Relaxed surfaces of SbNaTl2Te3 (P213)

Miller indices refer to the conventional cell with roughly a = 9.8 Å. A slab's termination, or an adsorbate's site, needn't be the most stable one. Unless it was free, the lattice is the bulk crystal's, which may come from another functional.

A (320) slab (16 Na, 16 Sb, 48 Te and 32 Tl atoms), relaxed in r2SCAN+rVV10 with the first 48 atoms held:
112
Lattice="9.8135 0 0 0 35.3831 0 0 0 27.467" pbc="T T F"
Na 8.95 6.968 11.453
Te 1.263 34.703 11.451
Te 0.2 3.698 11.561
Sb 2.851 4.653 11.564
Te 9.614 30.176 11.6
Te 3.644 17.234 11.784
Te 7.494 14.436 11.892
Na 0.863 15.209 11.856
Tl 9.204 26.703 11.861
Sb 2.055 11.016 12.262
Sb 6.962 29.811 12.483
Tl 4.297 14.124 12.884
Na 5.77 25.617 12.89
Te 2.587 26.391 12.854
Te 8.551 23.593 12.961
Te 4.707 10.651 13.145
Sb 7.758 0.791 13.182
Te 5.107 1.746 13.184
Te 6.169 6.123 13.294
Na 4.043 33.859 13.293
Tl 8.156 11.347 13.477
Tl 6.564 17.268 13.513
Te 2.319 20.908 13.474
Tl 5.517 21.943 13.568
Tl 0.61 32.492 13.899
Tl 1.657 1.784 13.954
Tl 3.249 7.706 13.99
Te 7.226 33.528 13.993
Te 1.263 12.929 14.173
Na 8.95 20.577 14.174
Te 9.614 8.401 14.322
Te 0.2 17.307 14.283
Sb 2.851 18.262 14.285
Te 3.644 30.842 14.506
Tl 9.204 4.929 14.583
Te 7.494 28.045 14.613
Na 0.863 28.818 14.577
Sb 2.055 24.624 14.984
Sb 6.962 8.037 15.205
Na 5.77 3.843 15.611
Te 2.587 4.617 15.575
Tl 4.297 27.733 15.606
Te 8.551 1.819 15.683
Sb 7.758 14.4 15.903
Te 5.107 15.355 15.906
Te 4.707 24.26 15.867
Na 4.043 12.085 16.014
Te 6.169 19.732 16.016
Te 3.212 35.009 7.68
Te 5.022 9.723 7.761
Sb 7.68 8.956 7.853
Te 6.033 14.458 7.899
Na 4.355 6.646 8.24
Tl 0.645 5.165 8.58
Tl 1.577 9.978 8.622
Te 7.416 6.294 8.711
Tl 3.22 15.731 8.82
Tl 8.999 13.283 8.905
Te 9.701 16.492 9.018
Te 3.846 3.644 9.173
Na 1.578 1.533 9.44
Sb 2.348 33.053 9.416
Tl 5.501 0.09 9.757
Sb 7.005 16.265 9.776
Na 5.699 12.047 9.993
Te 2.514 12.744 10.101
Te 8.489 10.066 10.332
Sb 7.672 22.515 10.498
Te 5.037 23.334 10.454
Te 2.193 7.273 10.606
Te 4.817 32.425 10.572
Te 6.054 27.929 10.696
Tl 8.287 33.034 10.762
Tl 6.594 3.616 10.902
Tl 5.535 8.404 10.867
Na 4.271 20.295 10.916
Tl 0.578 18.942 11.013
Te 7.317 19.844 11.345
Tl 3.314 29.555 11.258
Tl 1.762 23.583 11.408
Tl 6.669 30.852 16.059
Te 2.41 34.592 16.122
Tl 8.221 24.88 16.209
Tl 5.484 0.11 16.454
Tl 0.628 10.649 16.6
Tl 1.687 15.436 16.565
Na 9.177 34.14 16.551
Tl 3.38 21.401 16.705
Te 1.147 26.506 16.771
Te 7.1 11.78 16.861
Te 9.724 22.01 16.895
Te 0.13 31.102 17.013
Sb 2.765 31.921 16.969
Te 3.582 8.987 17.135
Te 7.421 6.308 17.366
Na 0.792 7.005 17.474
Sb 2.099 2.788 17.691
Tl 0.594 18.962 17.71
Na 6.484 17.519 18.027
Sb 7.255 21.382 18.051
Te 8.753 15.409 18.294
Te 4.794 2.56 18.449
Tl 8.126 3.321 18.647
Tl 4.092 5.77 18.562
Tl 6.484 9.074 18.845
Te 2.509 12.758 18.756
Tl 5.552 13.888 18.887
Na 9.262 12.406 19.227
Te 1.126 4.594 19.568
Sb 2.773 10.096 19.614
Te 0.115 9.33 19.706
Te 8.119 19.426 19.787

A (302) slab (16 Na, 16 Sb, 48 Te and 32 Tl atoms), relaxed in r2SCAN+rVV10 with the first 62 atoms held:
112
Lattice="9.8135 0 0 0 35.3831 0 0 0 29.3449" pbc="T T F"
Te 5.107 20.505 11.715
Sb 2.851 8.956 11.822
Tl 9.204 23.981 11.781
Tl 4.297 4.598 12.12
Sb 7.758 19.622 12.079
Te 0.2 8.074 12.187
Tl 1.657 20.837 12.41
Tl 5.517 33.853 12.466
Te 3.644 28.819 12.63
Sb 2.055 1.489 12.741
Te 2.587 24.075 12.817
Te 2.319 32.861 12.778
Te 6.169 10.979 12.854
Tl 3.249 12.708 12.888
Te 9.614 13.477 12.927
Na 4.043 17.528 13.072
Na 5.77 23.375 13.148
Na 0.863 26.978 13.475
Na 8.95 32.825 13.551
Te 4.707 1.492 13.696
Tl 8.156 2.262 13.735
Te 1.263 3.991 13.77
Te 7.226 17.492 13.845
Te 7.494 26.278 13.806
Sb 6.962 13.48 13.882
Te 8.551 21.533 13.993
Tl 0.61 16.5 14.157
Tl 6.564 29.516 14.213
Te 5.107 6.896 14.436
Tl 9.204 10.372 14.503
Sb 2.851 30.73 14.544
Sb 7.758 6.014 14.801
Tl 4.297 26.372 14.842
Te 0.2 29.848 14.908
Tl 1.657 7.228 15.132
Tl 5.517 20.244 15.187
Te 3.644 15.211 15.352
Te 2.587 10.466 15.539
Te 2.319 19.252 15.499
Sb 2.055 23.264 15.463
Te 6.169 32.753 15.575
Tl 3.249 34.482 15.61
Te 9.614 35.252 15.649
Na 4.043 3.919 15.794
Na 5.77 9.766 15.87
Na 0.863 13.369 16.197
Na 8.95 19.216 16.273
Te 4.707 23.267 16.418
Te 7.494 12.669 16.528
Tl 8.156 24.036 16.457
Te 1.263 25.765 16.491
Te 7.226 3.883 16.567
Sb 6.962 35.255 16.603
Te 8.551 7.925 16.714
Tl 0.61 2.891 16.879
Tl 6.564 15.907 16.935
Te 5.107 28.67 17.158
Tl 9.204 32.146 17.225
Sb 2.851 17.122 17.266
Sb 7.758 27.788 17.523
Tl 4.297 12.763 17.563
Te 0.2 16.239 17.63
Te 6.072 3.075 7.384
Te 9.756 5.292 7.702
Tl 3.21 4.489 7.793
Sb 7.071 5.389 8.51
Tl 9.042 2.228 8.732
Tl 0.792 8.278 8.781
Te 5.049 33.883 9.078
Sb 7.71 33.211 9.445
Te 3.61 7.052 9.831
Tl 1.588 34.396 9.83
Te 2.499 2.18 10.06
Na 5.692 1.517 10.234
Te 2.306 11.142 10.246
Te 6.165 24.634 10.174
Te 9.776 27.044 10.382
Tl 3.382 26.237 10.474
Na 4.344 31.25 10.688
Na 0.801 5.127 10.831
Tl 0.677 30.123 10.764
Te 7.503 4.351 11.119
Sb 7.07 27.066 11.11
Na 9.072 11.004 11.168
Te 7.448 31.051 11.244
Te 8.517 35.201 11.278
Tl 6.529 7.632 11.5
Tl 1.623 29.112 17.845
Te 3.61 1.543 18.067
Te 2.542 5.693 18.101
Sb 2.163 9.678 18.235
Na 4.166 25.74 18.177
Te 2.596 32.393 18.226
Na 5.708 31.617 18.514
Tl 5.584 6.621 18.58
Na 9.251 5.494 18.657
Tl 8.289 10.507 18.871
Te 4.869 9.7 18.963
Te 7.212 25.602 19.099
Na 0.785 35.227 19.111
Te 1.258 12.11 19.171
Te 7.405 34.564 19.285
Tl 6.494 2.348 19.515
Te 8.517 29.692 19.514
Sb 2.803 3.533 19.9
Te 0.143 2.861 20.267
Tl 5.699 28.466 20.564
Tl 4.135 34.516 20.613
Sb 2.165 31.355 20.835
Te 4.849 31.452 21.643
Tl 8.116 32.255 21.552
Te 1.166 33.669 21.961

A (311) slab (16 Na, 16 Sb, 48 Te and 32 Tl atoms), relaxed in r2SCAN+rVV10 with the first 57 atoms held:
112
Lattice="13.8784 0 0 6.9392 23.0147 0 0 0 29.3698" pbc="T T F"
Te 8.438 10.404 11.643
Sb 6.939 8.03 11.886
Te 16.411 13.315 11.888
Tl 9.283 4.891 12.046
Tl 15.004 16.399 12.046
Na 3.47 2.519 12.286
Te 18.099 17.731 12.446
Te 0.937 0.455 12.525
Te 12.097 14.447 12.529
Te 16.601 21.685 12.925
Tl 3.47 6.588 13.006
Tl 11.271 9.155 12.954
Tl 19.955 20.662 12.954
Te 8.91 18.857 13.083
Te 6.188 4.352 13.328
Na 13.878 11.817 13.328
Te 14.626 8.482 13.724
Tl 3.47 10.456 13.689
Te 5.251 0.229 13.807
Te 11.443 2.715 13.803
Sb 7.502 1.923 13.885
Sb 9.846 13.43 13.885
Tl 6.939 16.059 13.966
Na 12.657 5.909 14.204
Na 11.63 17.416 14.204
Te 5.905 12.863 14.444
Sb 17.348 14.278 14.365
Tl 13.878 20.402 14.425
Te 1.499 4.127 14.602
Sb 13.878 1.753 14.845
Te 9.472 7.038 14.847
Tl 8.065 10.122 15.004
Tl 9.283 21.629 15.004
Na 17.348 19.257 15.245
Te 11.16 11.454 15.405
Te 5.158 8.171 15.488
Te 14.815 17.193 15.484
Tl 4.332 2.878 15.912
Tl 13.016 14.386 15.912
Te 9.662 15.408 15.884
Tl 10.409 0.312 15.964
Te 15.849 12.58 16.042
Na 6.939 5.54 16.286
Te 20.066 21.09 16.287
Tl 10.409 4.179 16.648
Te 7.686 2.206 16.683
Sb 2.907 7.153 16.844
Te 5.251 16.967 16.766
Sb 7.502 18.66 16.844
Te 11.443 19.453 16.762
Tl 13.878 9.782 16.925
Na 4.691 11.139 17.163
Na 12.657 22.647 17.163
Sb 10.409 8.002 17.324
Te 12.844 6.586 17.403
Tl 6.939 14.126 17.384
Te 15.377 20.865 17.561
Te 5.986 16.961 7.648
Sb 7.247 14.603 8.123
Te 5.053 12.817 8.278
Tl 6.715 9.958 8.687
Te 9.429 19.699 8.956
Tl 17.549 15.737 9.369
Tl 16.378 11.204 9.486
Te 7.936 6.695 9.703
Na 10.397 8.644 9.719
Te 19.154 20.863 9.672
Tl 10.271 12.984 10.16
Te 13.001 10.527 10.268
Tl 10.545 17.034 10.304
Na 6.948 18.215 10.347
Te 4.464 8.94 10.794
Sb 16.948 19.761 10.846
Sb 14.346 8.187 10.933
Te 7.814 14.912 10.888
Te 12.173 6.409 11.007
Tl 13.879 22.174 11.093
Na 5.786 12.488 11.339
Sb 10.369 20.558 11.344
Na 11.779 0.394 11.442
Te 12.883 19.15 11.568
Tl 13.831 3.691 11.666
Te 2.66 0.556 17.789
Sb 13.857 18.504 17.765
Tl 1.264 3.812 17.975
Na 10.006 12.851 17.979
Tl 16.439 15.254 17.962
Te 4.249 5.163 18.34
Te 7.683 10.828 18.314
Te 12.282 1.997 18.523
Te 16.495 9.188 18.683
Tl 18.28 19.675 18.849
Te 8.791 6.346 18.869
Tl 10.34 16.977 18.883
Tl 5.88 8.103 19.11
Na 7.019 22.276 19.215
Te 7.803 18.958 19.606
Sb 9.886 1.056 19.739
Na 11.373 4.881 19.819
Te 4.59 13.469 19.758
Tl 6.964 3.628 19.941
Na 6.262 16.166 19.932
Tl 10.663 20.964 19.937
Te 6.03 0.538 20.337
Sb 3.409 1.6 20.315
Te 8.802 14.4 20.39
Sb 6.973 12.285 20.62
Tl 14.859 20.945 20.828
Te 18.049 21.991 21.197
Te 9.648 3.002 21.677
Te 8.832 22.87 21.806
Tl 12.831 1.653 21.878

A (301) slab (16 Na, 16 Sb, 48 Te and 32 Tl atoms), relaxed in r2SCAN+rVV10 with the first 62 atoms held:
112
Lattice="9.8135 0 0 0 31.033 0 0 0 31.1292" pbc="T T F"
Tl 4.297 6.987 12.071
Na 8.95 22.183 12.232
Te 3.644 18.076 12.397
Te 8.551 2.095 12.525
Na 4.043 29.022 12.691
Tl 9.204 13.185 12.851
Te 7.226 29.191 13.447
Sb 2.055 4.151 13.489
Te 9.614 25.076 13.617
Te 5.107 9.814 13.701
Na 0.863 16.522 13.697
Tl 6.564 19.165 13.741
Sb 2.851 20.423 13.741
Te 1.263 6.835 13.823
Te 2.587 13.548 13.826
Tl 3.249 24.323 13.782
Tl 5.517 1.166 14.017
Tl 0.61 28.316 14.009
Tl 8.156 5.158 14.244
Te 7.494 15.934 14.2
Te 6.169 22.646 14.203
Sb 7.758 9.058 14.285
Tl 1.657 10.317 14.285
Na 5.77 12.959 14.329
Te 0.2 19.668 14.324
Te 4.707 4.406 14.409
Sb 6.962 25.33 14.537
Te 2.319 0.291 14.579
Tl 4.297 16.297 15.175
Na 8.95 0.459 15.335
Te 3.644 27.386 15.501
Te 8.551 11.405 15.629
Na 4.043 7.299 15.794
Tl 9.204 22.495 15.955
Te 7.226 7.468 16.55
Sb 2.055 13.461 16.592
Te 9.614 3.353 16.72
Te 5.107 19.124 16.805
Na 0.863 25.832 16.8
Tl 6.564 28.474 16.844
Sb 2.851 29.733 16.844
Tl 3.249 2.6 16.885
Te 1.263 16.145 16.926
Te 2.587 22.858 16.929
Tl 0.61 6.592 17.112
Tl 5.517 10.476 17.12
Te 6.169 0.923 17.307
Tl 8.156 14.468 17.347
Te 7.494 25.244 17.303
Sb 7.758 18.368 17.389
Tl 1.657 19.627 17.389
Na 5.77 22.269 17.433
Te 0.2 28.978 17.428
Te 4.707 13.715 17.513
Sb 6.962 3.607 17.64
Te 2.319 9.601 17.683
Tl 4.297 25.606 18.278
Na 8.95 9.769 18.438
Te 3.644 5.663 18.604
Te 8.551 20.715 18.732
Na 4.043 16.609 18.898
Tl 9.204 0.772 19.058
Te 9.751 6.484 7.608
Tl 0.814 9.653 7.819
Te 6.059 4.258 7.886
Tl 3.217 5.767 7.9
Sb 7.066 6.782 8.365
Te 2.355 12.806 8.539
Te 3.605 8.759 9.247
Na 9.165 13.006 9.449
Tl 9.02 3.822 9.454
Tl 6.53 9.73 10.627
Te 4.966 0.375 10.715
Te 2.48 4.167 10.715
Na 0.794 7.148 10.671
Sb 2.772 11.108 10.651
Te 9.731 15.826 10.656
Tl 3.359 14.934 10.753
Te 6.269 13.312 10.975
Tl 0.934 19.053 10.978
Na 5.678 3.536 11.062
Te 0.088 10.294 11.091
Te 7.492 6.452 11.156
Sb 7.631 30.802 11.202
Tl 1.595 1.046 11.263
Sb 7.054 15.967 11.415
Te 2.296 22.121 11.613
Te 7.202 16.67 19.516
Sb 2.147 22.824 19.714
Tl 6.502 6.712 19.866
Sb 2.724 7.989 19.928
Te 2.586 1.306 19.973
Te 4.994 28.497 20.038
Na 0.771 4.223 20.067
Tl 5.841 19.738 20.152
Te 1.362 25.479 20.154
Te 7.387 3.591 20.414
Te 0.06 7.384 20.414
Tl 8.265 23.857 20.376
Na 5.701 0.61 20.458
Te 4.824 22.965 20.473
Sb 7.679 27.683 20.478
Tl 1.624 29.061 20.502
Tl 4.113 3.936 21.675
Na 4.258 25.785 21.68
Te 8.512 30.033 21.882
Te 7.262 25.986 22.59
Sb 2.159 0.977 22.764
Tl 8.124 1.992 23.23
Te 1.152 3.5 23.244
Tl 5.721 29.138 23.31
Te 4.844 1.275 23.521

A (320) slab (16 Na, 16 Sb, 48 Te and 32 Tl atoms), relaxed in r2SCAN+rVV10 with the first 48 atoms held:
112
Lattice="9.8135 0 0 0 35.3831 0 0 0 27.467" pbc="T T F"
Na 8.95 6.968 11.453
Te 1.263 34.703 11.451
Te 0.2 3.698 11.561
Sb 2.851 4.653 11.564
Te 9.614 30.176 11.6
Te 3.644 17.234 11.784
Te 7.494 14.436 11.892
Na 0.863 15.209 11.856
Tl 9.204 26.703 11.861
Sb 2.055 11.016 12.262
Sb 6.962 29.811 12.483
Tl 4.297 14.124 12.884
Na 5.77 25.617 12.89
Te 2.587 26.391 12.854
Te 8.551 23.593 12.961
Te 4.707 10.651 13.145
Sb 7.758 0.791 13.182
Te 5.107 1.746 13.184
Te 6.169 6.123 13.294
Na 4.043 33.859 13.293
Tl 8.156 11.347 13.477
Tl 6.564 17.268 13.513
Te 2.319 20.908 13.474
Tl 5.517 21.943 13.568
Tl 0.61 32.492 13.899
Tl 1.657 1.784 13.954
Tl 3.249 7.706 13.99
Te 7.226 33.528 13.993
Te 1.263 12.929 14.173
Na 8.95 20.577 14.174
Te 9.614 8.401 14.322
Te 0.2 17.307 14.283
Sb 2.851 18.262 14.285
Te 3.644 30.842 14.506
Tl 9.204 4.929 14.583
Te 7.494 28.045 14.613
Na 0.863 28.818 14.577
Sb 2.055 24.624 14.984
Sb 6.962 8.037 15.205
Na 5.77 3.843 15.611
Te 2.587 4.617 15.575
Tl 4.297 27.733 15.606
Te 8.551 1.819 15.683
Sb 7.758 14.4 15.903
Te 5.107 15.355 15.906
Te 4.707 24.26 15.867
Na 4.043 12.085 16.014
Te 6.169 19.732 16.016
Te 5.016 9.667 7.734
Te 3.184 34.988 7.688
Sb 7.692 8.978 7.811
Te 6.236 14.021 7.766
Na 4.385 6.614 8.238
Tl 9.233 13.111 8.232
Tl 7.648 18.815 8.232
Tl 0.676 5.169 8.566
Tl 1.664 10.157 8.588
Te 7.463 6.316 8.716
Te 9.674 16.435 8.985
Te 3.879 3.617 9.194
Na 1.567 1.551 9.44
Sb 2.336 33.031 9.426
Sb 6.94 15.914 9.59
Tl 5.451 0.124 9.776
Na 5.703 11.974 10.047
Te 8.531 10.205 10.214
Te 2.558 12.797 10.19
Te 5.02 23.351 10.433
Sb 7.667 22.602 10.47
Te 2.224 7.263 10.589
Te 4.801 32.391 10.591
Te 6.07 27.92 10.693
Tl 8.266 33.054 10.769
Tl 6.635 3.745 10.941
Tl 5.574 8.419 10.864
Na 4.245 20.284 10.963
Tl 0.652 18.763 11.213
Tl 3.319 29.535 11.206
Te 7.337 19.887 11.265
Tl 1.764 23.577 11.42
Tl 6.671 30.859 16.047
Te 2.43 34.548 16.202
Tl 5.559 0.289 16.254
Tl 8.226 24.901 16.261
Tl 1.728 15.308 16.526
Na 9.152 34.151 16.504
Tl 0.667 10.633 16.603
Tl 3.359 21.382 16.698
Te 1.164 26.515 16.774
Te 7.131 11.79 16.878
Te 9.708 22.044 16.876
Te 0.113 31.084 17.034
Sb 2.76 31.833 16.997
Te 7.465 6.255 17.277
Te 3.625 8.847 17.253
Na 0.796 7.078 17.42
Tl 0.544 18.928 17.691
Sb 2.033 3.139 17.877
Na 6.474 17.502 18.027
Sb 7.243 21.404 18.041
Te 8.785 15.435 18.273
Te 4.767 2.617 18.482
Te 2.557 12.736 18.751
Tl 6.571 8.896 18.879
Tl 5.582 13.883 18.901
Tl 2.741 0.237 19.235
Tl 4.326 5.942 19.235
Na 9.292 12.438 19.229
Te 1.329 5.032 19.701
Te 0.109 9.386 19.733
Sb 2.785 10.074 19.656
Te 8.09 19.447 19.779

A (201) slab (12 Na, 12 Sb, 36 Te and 24 Tl atoms), relaxed in r2SCAN+rVV10 with the first 28 atoms held:
84
Lattice="9.8135 0 0 0 21.9437 0 0 0 27.6302" pbc="T T F"
Sb 2.055 11.535 11.799
Tl 5.517 8.505 11.9
Te 2.319 7.559 12.332
Tl 9.204 20.568 12.445
Te 1.263 14.144 12.509
Te 3.644 3.53 12.687
Te 4.707 11.656 12.746
Tl 8.156 12.425 12.689
Te 5.107 17.11 12.81
Na 8.95 7.619 13.104
Sb 7.758 16.28 13.281
Tl 1.657 17.526 13.459
Te 2.587 20.789 13.461
Na 0.863 1.808 13.754
Na 5.77 20.135 13.876
Te 7.494 1.155 14.169
Tl 6.564 4.418 14.171
Sb 2.851 5.664 14.349
Na 4.043 14.325 14.526
Te 0.2 4.833 14.82
Tl 3.249 9.519 14.941
Te 9.614 10.287 14.884
Te 8.551 18.413 14.943
Te 6.169 7.799 15.122
Tl 4.297 1.376 15.185
Te 7.226 14.385 15.298
Tl 0.61 13.439 15.731
Sb 6.962 10.409 15.831
Tl 5.395 21.7 7.553
Sb 1.911 2.643 7.853
Tl 9.002 11.768 8.098
Te 2.399 20.831 8.091
Te 1.233 5.265 8.178
Tl 8.05 3.787 8.34
Te 3.571 16.63 8.335
Te 4.556 2.753 8.545
Te 5.035 8.461 8.496
Sb 7.641 7.627 8.873
Na 9.168 20.658 8.988
Te 2.383 12.034 9.066
Tl 1.708 8.734 9.172
Na 0.782 15.041 9.511
Na 5.63 11.398 9.638
Tl 6.597 17.121 9.624
Te 7.511 14.027 9.731
Na 4.07 5.652 10.003
Sb 2.896 18.747 9.951
Te 9.623 1.543 10.287
Te 0.201 18.035 10.448
Te 8.577 9.654 10.59
Tl 3.251 0.634 10.727
Te 6.272 20.959 10.672
Tl 4.336 14.506 10.77
Te 7.234 5.646 10.861
Sb 6.951 1.637 11.431
Tl 0.618 4.678 11.361
Sb 2.045 20.307 16.199
Tl 5.524 17.265 16.269
Te 2.327 16.298 16.769
Tl 9.243 7.438 16.861
Tl 8.158 21.31 16.903
Te 1.365 0.985 16.958
Te 3.67 12.289 17.04
Te 5.108 3.908 17.183
Te 4.716 20.4 17.344
Na 8.977 16.291 17.627
Sb 7.802 3.196 17.679
Te 2.604 7.917 17.9
Tl 1.69 4.822 18.006
Na 0.723 10.546 17.992
Na 5.689 6.903 18.119
Tl 6.615 13.21 18.458
Na 4.261 1.286 18.642
Te 7.289 9.91 18.564
Sb 2.734 14.317 18.757
Te 0.128 13.483 19.134
Te 9.463 19.191 19.085
Te 8.478 5.314 19.296
Tl 3.143 18.156 19.29
Te 7.305 1.113 19.539
Tl 4.096 10.176 19.532
Te 6.14 16.678 19.452
Sb 6.818 19.301 19.778
Tl 0.488 0.243 20.077

A (211) slab (12 Na, 12 Sb, 36 Te and 24 Tl atoms), relaxed in r2SCAN+rVV10 with the first 40 atoms held:
84
Lattice="13.8784 0 0 0 16.9975 0 0 0 28.7857" pbc="T T F"
Te 9.662 0.65 12.009
Na 12.657 8 12.008
Tl 8.065 12.289 12.063
Te 11.443 4.785 12.17
Te 11.16 13.67 12.225
Tl 13.016 16.645 12.215
Sb 7.502 4.02 12.388
Te 9.472 9.224 12.445
Te 5.251 2.338 12.606
Te 1.499 6.315 12.711
Te 1.971 14.89 12.657
Te 5.158 10.451 12.879
Sb 0 4.02 13.363
Tl 6.939 16.645 13.709
Tl 0 12.289 14.013
Na 4.691 13.666 14.011
Tl 2.344 0.957 14.066
Na 6.939 8 14.123
Tl 4.332 5.314 14.218
Sb 2.907 9.685 14.391
Tl 10.409 2.795 14.716
Tl 10.409 6.722 14.716
Sb 10.409 10.605 14.716
Na 10.409 15.66 14.716
Te 12.844 9.224 15.041
Te 7.686 4.785 15.094
Te 7.876 13.67 15.311
Te 13.127 0.65 15.423
Na 5.718 2.334 16.014
Te 2.722 11.981 16.015
Tl 1.126 6.623 16.069
Te 4.221 8.004 16.232
Tl 6.077 10.979 16.221
Te 4.504 16.117 16.176
Sb 0.563 15.351 16.394
Te 2.533 3.559 16.451
Te 12.19 13.67 16.612
Te 8.438 0.65 16.717
Te 8.91 9.224 16.663
Te 12.097 4.785 16.885
Te 13.19 11.923 7.426
Te 2.51 15.033 8.445
Sb 0.438 9.7 8.461
Te 12.073 7.952 8.843
Te 12.2 16.274 8.935
Tl 13.807 5.478 9.798
Tl 11.188 11.076 9.815
Na 13.87 13.78 9.931
Tl 6.94 0.783 10.11
Na 11.816 2.087 10.254
Sb 9.998 15.395 10.298
Tl 9.409 6.773 10.39
Tl 3.456 12.658 10.356
Sb 3.436 16.281 10.659
Tl 3.247 8.685 10.833
Na 3.518 4.374 11.038
Te 5.924 14.887 11.118
Te 0.621 10.565 11.165
Te 0.989 2.381 11.329
Te 6.144 6.243 11.338
Sb 6.92 15.361 17.329
Tl 13.817 10.888 17.728
Na 0.007 2.362 18.105
Tl 6.931 6.65 18.139
Tl 9.516 12.209 18.086
Na 11.539 8.088 18.183
Tl 11.295 16.691 18.209
Sb 9.756 4.109 18.34
Na 3.039 9.813 18.521
Tl 3.383 14.073 18.707
Sb 3.382 4.875 18.813
Te 5.971 3.698 18.962
Tl 3.698 1.15 19.133
Te 0.84 16.133 19.061
Te 0.721 7.867 19.226
Na 13.212 13.425 19.841
Tl 7.862 1.184 19.936
Te 9.556 6.357 19.925
Te 10.951 2.301 20.117
Te 11.523 10.756 20.209
Tl 12.831 5.225 20.352
Te 1.842 3.377 20.527
Te 1.857 11.76 20.621
Sb 0.04 9.724 21.243

A (311) slab (16 Na, 16 Sb, 48 Te and 32 Tl atoms), relaxed in r2SCAN+rVV10 with the first 57 atoms held:
112
Lattice="13.8784 0 0 6.9392 23.0147 0 0 0 29.3698" pbc="T T F"
Te 8.438 10.404 11.643
Sb 6.939 8.03 11.886
Te 16.411 13.315 11.888
Tl 9.283 4.891 12.046
Tl 15.004 16.399 12.046
Na 3.47 2.519 12.286
Te 18.099 17.731 12.446
Te 0.937 0.455 12.525
Te 12.097 14.447 12.529
Te 16.601 21.685 12.925
Tl 3.47 6.588 13.006
Tl 11.271 9.155 12.954
Tl 19.955 20.662 12.954
Te 8.91 18.857 13.083
Te 6.188 4.352 13.328
Na 13.878 11.817 13.328
Te 14.626 8.482 13.724
Tl 3.47 10.456 13.689
Te 5.251 0.229 13.807
Te 11.443 2.715 13.803
Sb 7.502 1.923 13.885
Sb 9.846 13.43 13.885
Tl 6.939 16.059 13.966
Na 12.657 5.909 14.204
Na 11.63 17.416 14.204
Te 5.905 12.863 14.444
Sb 17.348 14.278 14.365
Tl 13.878 20.402 14.425
Te 1.499 4.127 14.602
Sb 13.878 1.753 14.845
Te 9.472 7.038 14.847
Tl 8.065 10.122 15.004
Tl 9.283 21.629 15.004
Na 17.348 19.257 15.245
Te 11.16 11.454 15.405
Te 5.158 8.171 15.488
Te 14.815 17.193 15.484
Tl 4.332 2.878 15.912
Tl 13.016 14.386 15.912
Te 9.662 15.408 15.884
Tl 10.409 0.312 15.964
Te 15.849 12.58 16.042
Na 6.939 5.54 16.286
Te 20.066 21.09 16.287
Tl 10.409 4.179 16.648
Te 7.686 2.206 16.683
Sb 2.907 7.153 16.844
Te 5.251 16.967 16.766
Sb 7.502 18.66 16.844
Te 11.443 19.453 16.762
Tl 13.878 9.782 16.925
Na 4.691 11.139 17.163
Na 12.657 22.647 17.163
Sb 10.409 8.002 17.324
Te 12.844 6.586 17.403
Tl 6.939 14.126 17.384
Te 15.377 20.865 17.561
Te 6.001 16.866 7.672
Sb 7.23 14.488 8.188
Te 5.005 12.827 8.391
Tl 6.641 10.022 8.681
Te 9.415 19.664 8.956
Tl 17.458 15.678 9.316
Te 7.946 6.647 9.724
Na 10.378 8.63 9.707
Te 19.18 20.843 9.687
Tl 10.244 12.942 10.128
Te 12.907 10.543 10.332
Tl 10.518 16.985 10.308
Na 6.933 18.15 10.34
Sb 16.96 19.752 10.845
Sb 14.324 8.257 10.915
Te 4.504 8.975 10.868
Te 12.182 6.405 11.033
Te 7.834 14.874 10.966
Tl 13.884 22.146 11.074
Sb 10.351 20.557 11.328
Na 11.784 0.382 11.428
Na 5.692 12.427 11.365
Tl 13.841 3.74 11.635
Te 12.864 19.155 11.586
Te 2.669 0.559 17.815
Sb 13.86 18.503 17.767
Tl 16.386 15.257 17.876
Tl 1.25 3.794 17.954
Na 9.941 12.823 17.952
Te 4.284 5.195 18.379
Te 12.313 1.988 18.526
Te 7.63 10.701 18.479
Te 16.537 9.165 18.763
Tl 10.355 16.982 18.831
Tl 18.294 19.672 18.835
Te 8.791 6.364 18.923
Na 7.027 22.252 19.215
Tl 5.377 7.93 19.616
Te 7.808 18.952 19.612
Sb 9.907 1.046 19.729
Na 11.403 4.837 19.79
Te 4.588 13.471 19.771
Na 6.255 16.182 19.915
Tl 10.641 20.94 19.917
Tl 6.919 3.546 19.986
Sb 3.426 1.583 20.342
Te 6.037 0.491 20.373
Te 8.8 14.393 20.405
Sb 6.937 12.338 20.708
Tl 14.898 20.902 20.817
Tl 8.3 8.801 20.903
Te 18.068 22 21.206
Te 9.64 3.01 21.651
Te 8.826 22.866 21.823
Tl 12.861 1.647 21.874
